Relaxed surfaces of LaO2 (P3121)

Miller indices refer to the conventional cell with roughly a = 4.0 Å, c = 19.9 Å. A slab's termination, or an adsorbate's site, needn't be the most stable one. Unless it was free, the lattice is the bulk crystal's, which may come from another functional.

A (01-13) slab (24 La and 48 O atoms), relaxed in r2SCAN:
72
Lattice="4.0262 0 0 -2.0131 22.4818 0 0 0 27.5849" pbc="T T F"
O 1.786 9.886 8.067
O 0.607 2.608 8.361
O -0.293 6.103 8.448
La -0.23 10.962 8.691
O -0.377 17.797 8.798
O 0.6 21.295 8.807
La 2.651 3.709 8.949
La 1.795 7.777 9.048
O 1.757 12.65 9.005
La 1.61 18.907 9.348
La 0.575 0.508 9.369
O 0.652 5.516 9.436
O 1.685 14.048 9.498
O -0.208 8.816 9.826
O -0.356 20.719 9.793
La -0.356 15.731 9.869
O 2.581 1.541 10.139
O 1.652 16.739 10.568
O -0.266 11.517 10.986
O 2.573 4.262 11.26
O 1.665 7.654 11.596
La 1.738 12.641 11.625
O 1.72 19.466 11.648
O 0.667 0.402 11.93
La 0.573 5.358 12.033
O -0.295 14.288 11.994
La -0.258 9.386 12.145
La 2.578 2.125 12.437
La -0.302 20.564 12.388
O 2.676 7.077 12.508
O -0.333 15.668 12.521
O 1.651 22.31 12.822
O 1.764 10.46 12.874
La 1.7 17.341 12.883
O 0.55 3.209 13.202
O -0.305 18.413 13.562
O 1.708 13.185 14.023
O 0.55 5.907 14.383
La -0.313 14.257 14.701
O -0.249 21.139 14.711
O -0.362 9.288 14.763
O 2.676 2.04 15.077
La 2.578 6.992 15.148
O 1.68 15.93 15.063
La 1.711 11.034 15.197
La 1.755 22.213 15.44
La 0.573 3.758 15.552
O 1.718 17.31 15.591
O 0.667 8.714 15.655
O -0.294 12.132 15.937
O 1.665 1.462 15.988
La -0.275 18.957 15.96
O 2.573 4.854 16.325
O 1.747 20.081 16.599
O -0.361 14.859 17.017
O 2.581 7.576 17.446
La 1.657 15.868 17.716
O 3.819 0.3 17.758
O 1.657 10.879 17.792
O 0.652 3.6 18.149
O -0.328 17.55 18.087
La 0.575 8.608 18.216
La -0.403 12.691 18.237
La 1.795 1.339 18.537
La 2.651 5.407 18.636
O -0.257 18.948 18.58
O 2.614 10.303 18.778
O 1.636 13.801 18.787
La 1.783 20.637 18.894
O 3.734 3.013 19.137
O 0.607 6.509 19.224
O -0.227 21.712 19.518

A (0001) slab (6 La and 12 O atoms), relaxed in r2SCAN:
18
Lattice="4.0262 0 0 -2.0131 3.4868 0 0 0 33.7015" pbc="T T F"
O -0.267 2.783 7.907
La 1.747 1.66 8.445
O -0.267 0.589 9.779
O 1.747 2.881 10.652
La -0.266 1.853 11.997
O 1.746 0.703 12.607
O -0.258 1.864 14.454
La 1.735 0.691 15.066
O 1.648 2.965 16.388
O 0.634 0.056 17.313
La 0.548 2.33 18.635
O 2.541 1.156 19.247
O 0.531 2.326 21.094
La 2.554 1.157 21.704
O -1.356 3.415 23.049
O 3.65 0.526 23.922
La -0.298 2.804 25.256
O 1.749 1.623 25.794

A (01-12) slab (24 La and 48 O atoms), relaxed in r2SCAN:
72
Lattice="4.0262 0 0 0 21.0866 0 0 0 28.5471" pbc="T T F"
O 1.681 16.928 7.978
O 3.734 13.303 8.479
O 2.584 20.408 8.502
O 0.573 3.107 8.615
La 3.67 17.889 8.701
La 1.706 14.649 8.761
O 3.721 6.494 9.143
La 0.54 0.911 9.331
O 1.77 10.343 9.333
La 2.615 4.108 9.353
O 1.667 19.711 9.379
O 3.704 15.781 9.695
La 3.776 11.429 9.923
La 1.787 8.165 10.011
O 0.616 5.825 10.052
O 2.549 1.806 10.229
O 1.745 13.006 10.736
O 3.808 8.959 10.919
O 3.757 18.271 11.087
O 1.72 14.296 11.392
O 2.55 4.351 11.711
O 0.651 0.459 11.841
La 3.746 15.944 11.991
La 1.733 19.193 11.982
O 1.65 7.635 12.525
O 3.764 11.584 12.451
La 2.558 2.069 12.605
La 0.55 5.33 12.644
O 3.671 20.866 12.683
O 1.735 16.916 12.824
La 3.767 9.305 13.256
La 1.749 12.542 13.299
O 2.659 6.948 13.357
O 0.531 3.043 13.504
O 3.752 14.198 13.886
O 1.766 10.238 14.175
O 1.766 19.415 14.372
O 3.752 15.455 14.661
O 0.531 5.523 15.043
O 2.659 1.618 15.19
La 1.749 17.111 15.248
La 3.767 20.348 15.291
O 1.735 12.737 15.723
La 0.55 3.236 15.903
La 2.558 6.497 15.943
O 3.671 8.786 15.864
O 1.65 0.932 16.022
O 3.764 18.069 16.096
La 1.733 10.46 16.565
La 3.746 13.709 16.556
O 0.651 8.108 16.706
O 2.55 4.215 16.837
O 1.72 15.356 17.155
O 3.757 11.382 17.46
O 3.808 20.693 17.628
O 1.745 16.647 17.811
O 2.549 6.761 18.318
La 1.787 0.401 18.536
O 0.616 2.742 18.495
La 3.776 18.224 18.624
O 3.704 13.872 18.852
La 2.615 4.458 19.194
La 0.54 7.656 19.216
O 1.667 9.942 19.168
O 1.77 19.31 19.214
O 3.721 2.073 19.405
La 3.67 11.764 19.847
La 1.706 15.004 19.786
O 0.573 5.46 19.932
O 2.584 9.245 20.045
O 3.734 16.35 20.068
O 1.681 12.725 20.569
